Relaxed point defects in ZrSn2O6 (Pnnm)

Each is one defect in a periodic cell, named by the atoms that it adds and removes. Nearby atoms may have rearranged, and its site needn't be the most stable one. Unless it was free, the lattice is the bulk crystal's, which may come from another functional.

One O vacancy (O71Sn24Zr12, charge +2), loosely relaxed in r2SCAN:
107
Lattice="0 9.6126 0 0 0 9.6405 14.4183 0 0" pbc="T T T"
Sn 4.8 0.025 0.001
O 6.3 1.441 0.001
O 1.475 1.475 0
O 12.835 3.232 0
O 3.308 3.348 0.001
O 8.155 3.365 0.002
Zr 0.055 4.845 0
Sn 4.743 4.792 0.001
Sn 9.62 4.797 0
O 6.225 6.208 0.001
O 1.497 6.307 0.001
O 11.041 6.275 0
O 8.067 8.033 0.001
O 12.954 8.081 0.001
O 3.342 8.179 0.001
Sn 9.457 9.408 0
Zr 0.008 9.59 0.001
O 8.79 0.954 1.542
O 13.389 0.939 1.579
O 3.869 0.956 1.605
Sn 2.407 2.4 1.61
Zr 7.206 2.433 1.604
O 0.907 3.837 1.602
O 10.562 3.802 1.586
O 5.703 3.883 1.613
O 8.697 5.694 1.614
O 13.446 5.701 1.599
O 3.86 5.762 1.612
Zr 7.115 7.121 1.636
Sn 12.005 7.181 1.603
Sn 2.451 7.258 1.611
O 0.934 8.679 1.612
O 5.702 8.673 1.606
O 10.609 8.729 1.554
Sn 12.123 2.514 1.747
Sn 4.802 0.029 3.213
O 6.304 1.437 3.194
O 1.464 1.483 3.216
O 11.082 1.481 3.194
O 3.323 3.348 3.206
O 8.167 3.335 3.221
Sn 4.765 4.808 3.224
Sn 9.621 4.787 3.22
Zr 0.064 4.865 3.229
O 1.51 6.337 3.206
O 11.057 6.259 3.2
O 12.91 8.116 3.206
O 3.357 8.184 3.22
O 8.165 8.155 3.155
Sn 9.641 9.606 3.2
Zr 14.404 9.599 3.223
O 12.979 3.366 3.312
O 6.256 6.244 3.274
O 8.726 0.911 4.821
O 13.443 0.929 4.821
O 3.876 0.964 4.821
Sn 2.415 2.411 4.821
Zr 7.2 2.395 4.821
Sn 11.979 2.375 4.819
O 0.982 3.901 4.821
O 5.684 3.851 4.821
O 10.563 3.859 4.821
O 3.833 5.742 4.821
O 8.717 5.737 4.821
O 13.498 5.785 4.821
Sn 11.985 7.183 4.82
Sn 2.45 7.257 4.821
Zr 7.254 7.26 4.822
O 0.928 8.67 4.82
O 5.738 8.716 4.821
O 10.563 8.675 4.821
O 12.978 3.365 6.329
Sn 4.802 0.029 6.429
O 6.304 1.437 6.447
O 1.464 1.483 6.425
O 11.082 1.482 6.446
O 3.323 3.348 6.436
O 8.168 3.335 6.422
Sn 4.765 4.808 6.418
Sn 9.62 4.787 6.422
Zr 0.064 4.865 6.412
O 6.256 6.244 6.368
O 1.51 6.337 6.436
O 11.057 6.259 6.441
O 12.91 8.116 6.435
O 3.357 8.184 6.423
Sn 9.641 9.607 6.443
Zr 14.404 9.599 6.418
O 8.165 8.155 6.489
Sn 12.123 2.513 7.895
O 3.87 0.956 8.037
Sn 2.407 2.4 8.031
Zr 7.206 2.433 8.038
O 0.907 3.836 8.039
O 5.703 3.884 8.03
O 8.696 5.694 8.027
O 13.446 5.701 8.042
O 3.86 5.762 8.03
Zr 7.115 7.121 8.007
Sn 12.005 7.18 8.038
Sn 2.451 7.258 8.032
O 0.934 8.679 8.029
O 5.702 8.673 8.037
O 13.391 0.939 8.062
O 8.79 0.955 8.099
O 10.562 3.801 8.056
O 10.612 8.731 8.087

One O vacancy (O71Sn24Zr12, charge +1, atomic moments summing to 0.6 μB), loosely relaxed in r2SCAN:
107
Lattice="0 9.6126 0 0 0 9.6405 14.4183 0 0" pbc="T T T"
Sn 4.791 0.024 0.001
O 1.49 1.481 0.001
O 6.282 1.45 0
O 12.901 3.289 0
O 3.332 3.352 0.001
O 8.143 3.365 0.001
Zr 0.033 4.826 0
Sn 4.766 4.811 0.001
Sn 9.617 4.804 0
O 6.246 6.241 0
O 1.502 6.299 0.001
O 11.047 6.279 0
O 8.121 8.106 0.001
O 12.95 8.094 0.001
O 3.345 8.169 0.001
Sn 9.549 9.508 0.001
Zr 0.018 9.593 0.001
O 8.759 0.949 1.576
O 13.433 0.917 1.585
O 3.865 0.954 1.607
Sn 2.416 2.411 1.609
Zr 7.205 2.426 1.605
Sn 12.028 2.417 1.646
O 10.544 3.833 1.592
O 0.934 3.851 1.604
O 5.709 3.892 1.611
O 8.693 5.713 1.612
O 13.462 5.727 1.602
O 3.865 5.762 1.61
Sn 2.438 7.24 1.612
Zr 7.158 7.168 1.621
Sn 12.006 7.186 1.604
O 0.948 8.667 1.616
O 5.706 8.687 1.606
O 10.603 8.714 1.583
Sn 4.793 0.023 3.214
O 6.281 1.448 3.199
O 1.48 1.485 3.213
O 11.069 1.464 3.221
O 8.157 3.343 3.223
O 12.938 3.321 3.225
O 3.336 3.352 3.212
Zr 0.023 4.823 3.217
Sn 4.777 4.818 3.221
Sn 9.624 4.789 3.216
O 1.499 6.305 3.211
O 6.261 6.26 3.246
O 11.059 6.262 3.201
O 12.92 8.113 3.215
O 3.356 8.167 3.22
O 8.161 8.158 3.179
Sn 9.637 9.601 3.211
Zr 14.409 9.605 3.217
O 8.703 0.905 4.821
O 13.464 0.938 4.82
O 3.868 0.958 4.821
Sn 2.416 2.415 4.821
Zr 7.2 2.394 4.821
Sn 11.999 2.392 4.82
O 0.95 3.868 4.82
O 5.697 3.87 4.821
O 10.567 3.868 4.821
O 3.846 5.748 4.821
O 8.712 5.734 4.82
O 13.471 5.746 4.821
Sn 2.431 7.237 4.821
Zr 7.237 7.242 4.821
Sn 11.987 7.18 4.821
O 0.937 8.666 4.821
O 5.731 8.713 4.821
O 10.554 8.659 4.821
Sn 4.792 0.023 6.429
O 6.281 1.448 6.442
O 1.48 1.485 6.428
O 11.071 1.462 6.42
O 8.157 3.343 6.42
O 12.938 3.321 6.417
O 3.336 3.352 6.431
Zr 0.023 4.823 6.424
Sn 4.777 4.818 6.421
Sn 9.623 4.79 6.426
O 1.5 6.305 6.43
O 6.261 6.26 6.395
O 11.058 6.264 6.44
O 12.92 8.113 6.426
O 3.356 8.167 6.422
Sn 9.638 9.601 6.431
Zr 14.409 9.605 6.424
O 8.162 8.158 6.465
O 3.865 0.954 8.035
Sn 2.416 2.411 8.033
Zr 7.205 2.426 8.036
Sn 12.029 2.418 7.996
O 0.934 3.851 8.038
O 5.709 3.892 8.032
O 8.693 5.713 8.029
O 13.462 5.727 8.04
O 3.865 5.763 8.031
Sn 2.438 7.24 8.031
Zr 7.157 7.168 8.02
Sn 12.007 7.186 8.037
O 0.948 8.667 8.025
O 5.705 8.687 8.037
O 8.759 0.949 8.065
O 13.434 0.918 8.057
O 10.544 3.834 8.05
O 10.606 8.717 8.06

One Zr vacancy (O72Sn24Zr11, charge -4), loosely relaxed in r2SCAN:
107
Lattice="0 9.6126 0 0 0 9.6405 14.4183 0 0" pbc="T T T"
O 3.399 3.374 -0.001
O 8.144 3.351 -0.001
O 12.863 3.395 -0.001
O 8.166 8.137 -0.001
O 8.654 0.903 1.6
O 3.918 0.953 1.622
Sn 2.384 2.373 1.579
Zr 7.197 2.411 1.607
Sn 12.006 2.389 1.605
O 10.529 3.836 1.605
O 0.935 3.864 1.614
O 5.741 3.919 1.618
O 8.679 5.694 1.617
O 3.892 5.776 1.606
O 13.485 5.751 1.613
Sn 2.415 7.223 1.603
Zr 7.223 7.202 1.608
Sn 12.035 7.241 1.579
O 5.764 8.71 1.6
O 10.502 8.66 1.622
O 13.385 1.038 1.789
O 1.036 8.576 1.789
Zr 14.417 0.002 3.064
Sn 4.797 0.001 3.215
Sn 9.623 0 3.214
O 1.544 1.489 3.225
O 6.262 1.471 3.213
O 10.962 1.525 3.236
O 3.362 3.342 3.201
O 8.154 3.346 3.217
O 12.851 3.417 3.236
Zr 0 4.807 3.211
Sn 4.756 4.835 3.215
Sn 9.664 4.777 3.214
O 1.569 6.198 3.235
O 6.265 6.268 3.217
O 11.057 6.271 3.2
O 3.456 8.088 3.237
O 8.157 8.143 3.214
O 12.876 8.124 3.225
O 8.637 0.886 4.819
O 13.478 0.945 4.822
O 3.899 0.952 4.819
Sn 2.415 2.408 4.819
Zr 7.202 2.416 4.819
Sn 12.045 2.353 4.818
O 0.922 3.829 4.819
O 5.719 3.902 4.82
O 10.551 3.852 4.819
O 8.701 5.71 4.818
O 3.868 5.761 4.819
O 13.498 5.785 4.819
Zr 7.219 7.197 4.819
Sn 12.005 7.205 4.819
Sn 2.374 7.261 4.82
O 0.942 8.67 4.816
O 5.782 8.727 4.819
O 10.521 8.661 4.819
Sn 4.796 0.001 6.424
Sn 9.623 0 6.424
O 1.544 1.488 6.413
O 6.262 1.47 6.424
O 10.964 1.525 6.402
O 3.362 3.342 6.438
O 8.154 3.346 6.422
O 12.85 3.415 6.403
Zr 0.001 4.807 6.426
Sn 4.756 4.835 6.424
Sn 9.663 4.778 6.423
O 1.569 6.196 6.402
O 6.265 6.267 6.42
O 11.057 6.271 6.437
O 3.457 8.089 6.402
O 8.157 8.143 6.425
O 12.876 8.125 6.413
Zr 0.002 9.611 6.574
O 13.384 1.038 7.85
O 1.034 8.575 7.849
O 8.655 0.903 8.038
O 3.918 0.954 8.016
Zr 7.197 2.411 8.031
Sn 12.005 2.39 8.035
O 10.528 3.837 8.032
O 0.935 3.862 8.024
O 5.741 3.919 8.021
O 8.679 5.694 8.02
O 3.891 5.777 8.032
O 13.485 5.75 8.024
Sn 2.414 7.224 8.033
Zr 7.223 7.202 8.03
O 5.765 8.71 8.038
O 10.502 8.66 8.016
Sn 2.385 2.373 8.059
Sn 12.035 7.24 8.058
Sn 4.773 0.013 9.639
O 1.59 1.492 9.639
O 6.253 1.477 9.639
O 10.987 1.512 9.639
Zr 0 4.806 9.639
Sn 4.781 4.836 9.639
Sn 9.639 4.777 9.639
O 1.556 6.218 9.639
O 11.02 6.24 9.638
O 6.276 6.263 9.639
O 3.433 8.101 9.639
O 12.83 8.12 9.639
Sn 9.646 9.6 9.639

One Zr vacancy (O72Sn24Zr11, charge -3, atomic moments summing to 0.8 μB), loosely relaxed in r2SCAN:
107
Lattice="0 9.6126 0 0 0 9.6405 14.4183 0 0" pbc="T T T"
O 1.554 1.487 0
O 3.385 3.365 -0.001
O 12.872 3.382 0
O 3.419 8.11 -0.001
O 3.898 0.948 1.613
O 8.665 0.902 1.602
Sn 2.392 2.382 1.587
Zr 7.202 2.411 1.607
Sn 11.993 2.397 1.603
O 10.532 3.848 1.603
O 0.933 3.856 1.609
O 5.735 3.911 1.617
O 8.684 5.702 1.616
O 3.888 5.766 1.603
O 13.487 5.759 1.608
Sn 2.427 7.215 1.603
Zr 7.218 7.203 1.607
Sn 12.028 7.232 1.587
O 5.755 8.71 1.603
O 10.522 8.665 1.612
O 13.387 1.036 1.789
O 1.031 8.574 1.789
Zr 0.001 0 3.088
Sn 4.792 0.006 3.213
O 1.535 1.491 3.223
O 6.259 1.469 3.211
O 10.98 1.516 3.23
O 3.358 3.345 3.203
O 8.156 3.345 3.218
O 12.863 3.399 3.229
Zr -0.001 4.807 3.211
Sn 4.763 4.833 3.216
Sn 9.657 4.78 3.215
O 1.557 6.213 3.228
O 6.264 6.268 3.217
O 11.061 6.268 3.202
O 3.44 8.097 3.231
O 8.161 8.144 3.211
O 12.885 8.123 3.223
Sn 9.628 9.608 3.213
O 8.65 0.888 4.819
O 13.478 0.945 4.819
O 3.888 0.951 4.819
Sn 2.416 2.41 4.819
Zr 7.204 2.411 4.819
Sn 12.038 2.356 4.819
O 0.926 3.839 4.819
O 5.716 3.899 4.819
O 10.557 3.854 4.819
O 8.703 5.714 4.819
O 3.862 5.759 4.819
O 13.493 5.775 4.818
Zr 7.217 7.202 4.819
Sn 12.003 7.203 4.819
Sn 2.381 7.257 4.819
O 0.942 8.669 4.819
O 5.77 8.725 4.819
O 10.531 8.663 4.819
Sn 4.792 0.005 6.424
O 1.534 1.491 6.415
O 6.259 1.469 6.426
O 10.98 1.516 6.407
O 3.358 3.345 6.436
O 8.156 3.345 6.421
O 12.863 3.399 6.41
Zr 0.001 4.807 6.427
Sn 4.763 4.833 6.423
Sn 9.657 4.78 6.423
O 1.556 6.214 6.409
O 6.263 6.268 6.42
O 11.061 6.268 6.435
O 3.439 8.098 6.408
O 8.161 8.144 6.427
O 12.885 8.122 6.415
Sn 9.628 9.608 6.425
Zr -0.001 0 6.55
O 13.388 1.037 7.852
O 1.031 8.578 7.852
O 3.898 0.948 8.025
O 8.665 0.902 8.035
Zr 7.203 2.411 8.03
Sn 11.992 2.398 8.036
O 10.532 3.847 8.035
O 0.933 3.856 8.029
O 5.735 3.911 8.022
O 8.684 5.702 8.021
O 3.887 5.766 8.035
O 13.487 5.758 8.03
Sn 2.425 7.216 8.036
Zr 7.218 7.203 8.03
O 5.754 8.71 8.036
O 10.522 8.665 8.025
Sn 2.391 2.381 8.052
Sn 12.027 7.231 8.05
Sn 4.781 0.012 9.639
O 6.256 1.473 9.638
O 11 1.503 9.639
O 8.147 3.352 9.639
Zr 0.001 4.806 9.639
Sn 4.786 4.825 9.639
Sn 9.634 4.789 9.639
O 1.548 6.23 9.639
O 11.035 6.249 9.638
O 6.272 6.262 9.638
O 8.163 8.14 9.639
O 12.869 8.129 9.638
Sn 9.638 9.601 9.639

One Sn vacancy (O72Sn23Zr12, charge -4), loosely relaxed in r2SCAN:
107
Lattice="0 9.6126 0 0 0 9.6405 14.4183 0 0" pbc="T T T"
O 1.436 1.527 -0.001
O 6.39 1.459 -0.001
O 3.276 3.434 -0.001
O 8.175 3.351 0
O 3.299 8.133 -0.001
O 8.73 0.891 1.62
O 13.438 0.933 1.6
Zr 7.135 2.322 1.564
Sn 2.461 2.399 1.608
Sn 11.986 2.393 1.604
O 0.934 3.835 1.619
O 5.682 3.863 1.604
O 10.587 3.878 1.605
O 8.737 5.738 1.61
O 13.464 5.719 1.601
O 3.874 5.759 1.624
Sn 12.008 7.175 1.602
Sn 2.473 7.28 1.577
Zr 7.141 7.271 1.604
O 0.904 8.676 1.621
O 10.605 8.673 1.599
O 3.829 1.032 1.74
O 5.823 8.605 1.879
Zr 14.414 0.02 3.211
Sn 4.764 0.054 3.164
O 1.411 1.536 3.244
O 11.067 1.457 3.211
O 8.184 3.342 3.2
O 12.935 3.31 3.215
O 3.277 3.445 3.241
Zr 0.029 4.808 3.205
Sn 4.799 4.82 3.216
Sn 9.601 4.803 3.207
O 6.328 6.176 3.243
O 1.487 6.303 3.193
O 11.086 6.253 3.216
O 12.939 8.104 3.208
O 3.3 8.179 3.237
Sn 9.642 9.573 3.213
O 6.298 1.473 3.26
O 8.248 8.094 3.25
O 8.741 0.904 4.819
O 13.419 0.922 4.819
O 3.842 0.968 4.822
Sn 2.427 2.428 4.818
Zr 7.25 2.425 4.819
Sn 11.985 2.397 4.818
O 0.93 3.875 4.819
O 5.688 3.856 4.819
O 10.574 3.873 4.819
O 8.719 5.727 4.819
O 13.48 5.745 4.819
O 3.884 5.787 4.819
Sn 2.418 7.231 4.819
Sn 12.01 7.18 4.819
Zr 7.158 7.256 4.82
O 0.908 8.664 4.818
O 5.684 8.704 4.819
O 10.628 8.69 4.819
Zr 14.415 0.02 6.426
O 1.411 1.536 6.393
O 6.299 1.473 6.378
O 11.067 1.458 6.426
O 8.184 3.342 6.439
O 12.934 3.31 6.422
O 3.276 3.444 6.398
Zr 0.029 4.808 6.432
Sn 4.799 4.82 6.423
Sn 9.601 4.803 6.431
O 6.329 6.174 6.394
O 1.487 6.303 6.445
O 11.086 6.253 6.422
O 8.248 8.095 6.39
O 12.939 8.104 6.429
O 3.299 8.179 6.401
Sn 9.642 9.573 6.425
Sn 4.767 0.05 6.477
O 5.821 8.602 7.764
O 3.829 1.031 7.899
O 8.731 0.892 8.017
O 13.439 0.933 8.038
Sn 2.461 2.399 8.031
Sn 11.986 2.393 8.033
O 0.934 3.835 8.018
O 5.682 3.863 8.035
O 10.588 3.878 8.033
O 8.736 5.74 8.028
O 13.464 5.719 8.036
O 3.874 5.758 8.014
Sn 12.008 7.175 8.035
Zr 7.139 7.272 8.033
O 0.904 8.676 8.016
O 10.605 8.673 8.039
Zr 7.136 2.322 8.075
Sn 2.474 7.281 8.061
Zr 0.03 0.009 9.639
O 11.055 1.458 9.639
O 12.931 3.296 9.639
Zr 0.047 4.778 9.639
Sn 4.78 4.83 9.639
Sn 9.594 4.798 9.639
O 6.281 6.225 9.639
O 1.448 6.264 9.638
O 11.081 6.254 9.639
O 8.194 8.136 9.639
O 12.946 8.104 9.639
Sn 9.621 9.586 9.639

One Sn vacancy (O72Sn23Zr12, charge -3, atomic moments summing to 0.8 μB), loosely relaxed in r2SCAN:
107
Lattice="0 9.6126 0 0 0 9.6405 14.4183 0 0" pbc="T T T"
O 1.448 1.514 0
O 8.172 3.356 0
O 6.279 6.226 -0.001
O 8.192 8.137 -0.001
O 3.34 8.153 0.004
O 8.728 0.896 1.618
O 13.445 0.938 1.606
Zr 7.143 2.325 1.561
Sn 2.433 2.414 1.602
Sn 11.983 2.395 1.604
O 0.935 3.851 1.612
O 5.678 3.864 1.606
O 10.586 3.879 1.602
O 8.733 5.74 1.611
O 13.472 5.733 1.601
O 3.869 5.768 1.61
Sn 11.997 7.178 1.603
Sn 2.452 7.265 1.602
Zr 7.148 7.268 1.601
O 0.925 8.682 1.606
O 10.601 8.677 1.599
O 3.837 1.027 1.727
O 5.805 8.602 1.856
Sn 4.787 0.029 3.185
Zr 14.412 0.013 3.213
O 1.428 1.528 3.232
O 11.07 1.456 3.211
O 8.176 3.342 3.203
O 12.936 3.31 3.214
O 3.3 3.413 3.224
Zr 0.015 4.806 3.209
Sn 4.803 4.822 3.214
Sn 9.603 4.799 3.205
O 6.322 6.182 3.24
O 1.484 6.301 3.201
O 11.086 6.252 3.216
O 8.237 8.101 3.244
O 12.942 8.105 3.207
O 3.3 8.183 3.233
Sn 9.639 9.578 3.212
O 6.277 1.476 3.252
O 8.731 0.905 4.818
O 13.434 0.927 4.818
O 3.844 0.955 4.821
Sn 2.43 2.421 4.819
Zr 7.246 2.428 4.82
Sn 11.984 2.395 4.818
O 0.943 3.873 4.816
O 5.683 3.858 4.819
O 10.574 3.872 4.818
O 8.722 5.725 4.818
O 13.48 5.746 4.82
O 3.869 5.774 4.818
Sn 2.417 7.231 4.82
Zr 7.179 7.239 4.82
Sn 12.004 7.183 4.818
O 0.916 8.666 4.818
O 5.691 8.691 4.825
O 10.622 8.692 4.818
Zr 14.413 0.014 6.424
O 1.426 1.529 6.402
O 6.276 1.478 6.386
O 11.07 1.456 6.425
O 8.178 3.343 6.435
O 12.937 3.309 6.422
O 3.293 3.421 6.411
Zr 0.02 4.803 6.428
Sn 4.8 4.823 6.424
Sn 9.604 4.799 6.431
O 6.321 6.181 6.397
O 1.485 6.301 6.439
O 11.086 6.253 6.42
O 8.24 8.099 6.395
O 12.942 8.106 6.429
O 3.302 8.182 6.407
Sn 9.64 9.577 6.424
Sn 4.782 0.036 6.469
O 5.808 8.6 7.785
O 3.819 1.003 7.929
O 8.729 0.896 8.017
O 13.445 0.938 8.032
Sn 2.44 2.408 8.033
Sn 11.983 2.395 8.032
O 0.937 3.847 8.026
O 5.676 3.863 8.032
O 10.587 3.878 8.034
O 8.733 5.739 8.025
O 13.472 5.732 8.034
O 3.869 5.772 8.03
Sn 11.998 7.177 8.033
Sn 2.454 7.271 8.039
Zr 7.148 7.268 8.036
O 0.924 8.682 8.032
O 10.602 8.676 8.038
Zr 7.145 2.327 8.076
Zr 14.416 0.014 9.638
O 6.376 1.474 9.638
O 11.063 1.457 9.638
O 12.939 3.302 9.639
O 3.285 3.419 9.639
Zr 0.03 4.796 9.637
Sn 4.792 4.819 9.639
Sn 9.594 4.801 9.638
O 1.477 6.288 9.638
O 11.082 6.253 9.638
O 12.942 8.106 9.639
Sn 9.621 9.588 9.638

One interstitial O atom (O73Sn24Zr12, charge -2), loosely relaxed in r2SCAN:
109
Lattice="0 9.6126 0 0 0 9.6405 14.4183 0 0" pbc="T T T"
Sn 4.817 0.016 0.002
O 6.258 1.5 0.032
O 3.382 3.315 0.011
O 12.909 3.306 0.002
Sn 4.788 4.815 0.004
Sn 9.702 4.776 0.024
O 6.247 6.242 0.001
O 11.222 6.186 0.045
O 1.466 6.307 0.007
O 3.849 0.919 1.606
O 8.718 0.915 1.606
O 13.488 0.939 1.606
Sn 11.995 2.334 1.606
Sn 2.434 2.4 1.607
Zr 7.256 2.441 1.606
O 0.956 3.835 1.605
O 10.566 3.787 1.606
O 5.722 3.895 1.607
O 3.828 5.73 1.606
O 8.752 5.712 1.608
O 13.55 5.761 1.606
Sn 2.423 7.229 1.606
Zr 7.25 7.211 1.607
Sn 12.061 7.205 1.606
O 10.564 8.628 1.604
O 0.95 8.68 1.605
O 5.708 8.681 1.607
Zr 0.012 0.009 3.226
Sn 4.815 0.016 3.211
O 11.069 1.413 3.214
O 1.51 1.484 3.226
O 6.257 1.5 3.179
O 3.382 3.314 3.205
O 12.91 3.306 3.211
O 8.163 3.368 3.238
Zr 0 4.787 3.217
Sn 4.788 4.814 3.21
Sn 9.704 4.774 3.191
O 6.246 6.242 3.211
O 11.221 6.186 3.167
O 1.465 6.307 3.204
O 8.12 8.146 3.215
O 12.945 8.137 3.229
O 3.343 8.157 3.218
Sn 9.603 9.546 3.214
O 8.954 5.922 4.614
O 3.881 0.918 4.836
O 8.714 0.911 4.799
O 13.466 0.957 4.815
Sn 2.478 2.407 4.836
Zr 7.204 2.38 4.828
Sn 11.95 2.388 4.826
O 0.976 3.845 4.808
O 5.729 3.932 4.844
O 3.757 5.686 4.775
O 13.498 5.731 4.832
Sn 2.404 7.221 4.816
Sn 11.987 7.16 4.82
O 10.568 8.648 4.819
O 0.927 8.669 4.823
O 5.792 8.753 4.755
O 10.531 3.856 4.853
Zr 7.181 7.054 4.912
Zr 14.396 0.015 6.425
O 6.249 1.444 6.425
O 11.075 1.408 6.426
O 1.495 1.496 6.428
O 8.229 3.19 6.426
O 12.935 3.288 6.428
O 3.382 3.375 6.427
Zr 0.019 4.763 6.426
Sn 4.81 4.935 6.427
Sn 9.451 4.907 6.426
O 7.485 5.622 6.427
O 11.079 6.234 6.425
O 1.477 6.286 6.426
O 5.612 6.841 6.425
O 12.931 8.111 6.426
O 3.248 8.213 6.426
O 8.113 8.211 6.427
Sn 4.858 9.498 6.427
Sn 9.602 9.577 6.426
Zr 7.181 7.055 7.941
O 3.882 0.918 8.018
O 13.466 0.957 8.037
Sn 2.479 2.408 8.02
Zr 7.204 2.381 8.023
Sn 11.948 2.388 8.027
O 0.976 3.845 8.045
O 5.729 3.931 8.01
O 10.53 3.857 8.001
O 13.498 5.731 8.02
Sn 2.404 7.221 8.035
Sn 11.986 7.16 8.03
O 10.567 8.648 8.034
O 0.927 8.669 8.029
O 8.713 0.912 8.052
O 3.757 5.687 8.079
O 5.793 8.753 8.098
O 8.954 5.922 8.238
Zr 0.012 0.008 9.627
O 11.068 1.413 9.638
O 1.51 1.484 9.628
O 8.162 3.368 9.615
Zr 0 4.787 9.635
O 8.119 8.147 9.639
O 12.944 8.137 9.623
O 3.343 8.156 9.635
Sn 9.601 9.547 9.637

One interstitial O atom (O73Sn24Zr12, charge -1, atomic moments summing to 0.9 μB), loosely relaxed in r2SCAN:
109
Lattice="0 9.6126 0 0 0 9.6405 14.4183 0 0" pbc="T T T"
Sn 4.812 0.023 0.003
O 11.072 1.421 0
O 6.264 1.501 0.019
O 3.371 3.32 0.012
O 12.928 3.297 0.001
Sn 4.785 4.809 0.006
Sn 9.687 4.781 0.009
O 11.157 6.225 0.023
O 1.479 6.306 0.007
O 6.249 6.25 0
O 3.856 0.926 1.606
O 8.702 0.892 1.605
O 13.488 0.93 1.606
Sn 12.003 2.348 1.606
Sn 2.429 2.402 1.607
Zr 7.247 2.427 1.606
O 0.959 3.848 1.606
O 10.578 3.821 1.606
O 5.727 3.894 1.607
O 3.841 5.733 1.607
O 8.743 5.713 1.607
O 13.513 5.747 1.606
Sn 2.432 7.227 1.606
Zr 7.245 7.21 1.607
Sn 12.039 7.197 1.606
O 10.56 8.634 1.604
O 0.964 8.677 1.605
O 5.735 8.701 1.607
Sn 4.811 0.023 3.211
O 11.071 1.42 3.211
O 1.503 1.484 3.219
O 6.263 1.501 3.193
O 3.372 3.32 3.203
O 12.928 3.298 3.211
O 8.175 3.362 3.227
Zr 0.007 4.791 3.214
Sn 4.785 4.809 3.208
Sn 9.689 4.78 3.204
O 11.156 6.225 3.189
O 1.478 6.306 3.204
O 6.248 6.251 3.213
O 3.366 8.148 3.218
O 8.146 8.12 3.234
O 12.944 8.128 3.22
Zr 0.018 9.611 3.218
Sn 9.617 9.554 3.216
O 8.877 5.813 4.733
O 3.87 0.935 4.827
O 8.714 0.911 4.807
O 13.479 0.938 4.817
Sn 2.45 2.414 4.825
Zr 7.217 2.395 4.819
Sn 11.984 2.369 4.822
O 10.569 3.843 4.834
O 0.968 3.854 4.815
O 5.716 3.906 4.831
O 3.777 5.681 4.787
O 13.493 5.737 4.823
Sn 2.419 7.218 4.818
Sn 12.005 7.177 4.82
O 10.567 8.647 4.822
O 0.952 8.668 4.821
O 5.783 8.774 4.778
Zr 7.17 7.116 4.881
Zr 0.004 0.003 6.426
O 11.078 1.417 6.425
O 1.498 1.494 6.427
O 6.266 1.475 6.426
O 3.369 3.349 6.427
O 8.218 3.283 6.427
O 12.942 3.289 6.426
Zr 0.01 4.782 6.426
Sn 9.589 4.83 6.427
Sn 4.786 4.864 6.427
O 7.172 5.658 6.428
O 11.108 6.235 6.425
O 1.485 6.294 6.426
O 5.603 6.829 6.425
O 12.941 8.116 6.426
O 3.319 8.181 6.426
O 8.125 8.182 6.427
Sn 4.831 9.589 6.427
Sn 9.614 9.577 6.426
O 3.87 0.935 8.027
O 8.713 0.912 8.043
O 13.479 0.939 8.035
Sn 2.451 2.414 8.029
Zr 7.216 2.396 8.034
Sn 11.984 2.369 8.029
O 10.569 3.842 8.021
O 0.968 3.854 8.038
O 5.715 3.905 8.023
O 13.493 5.737 8.03
Zr 7.17 7.116 7.974
Sn 2.419 7.219 8.034
Sn 12.004 7.177 8.031
O 10.567 8.647 8.03
O 0.952 8.668 8.031
O 3.777 5.682 8.068
O 8.878 5.815 8.12
O 5.784 8.774 8.077
O 1.503 1.485 9.634
O 8.175 3.362 9.626
Zr 0.007 4.791 9.638
O 3.366 8.147 9.635
O 8.146 8.12 9.621
O 12.944 8.128 9.632
Zr 0.018 9.611 9.634
Sn 9.616 9.556 9.634
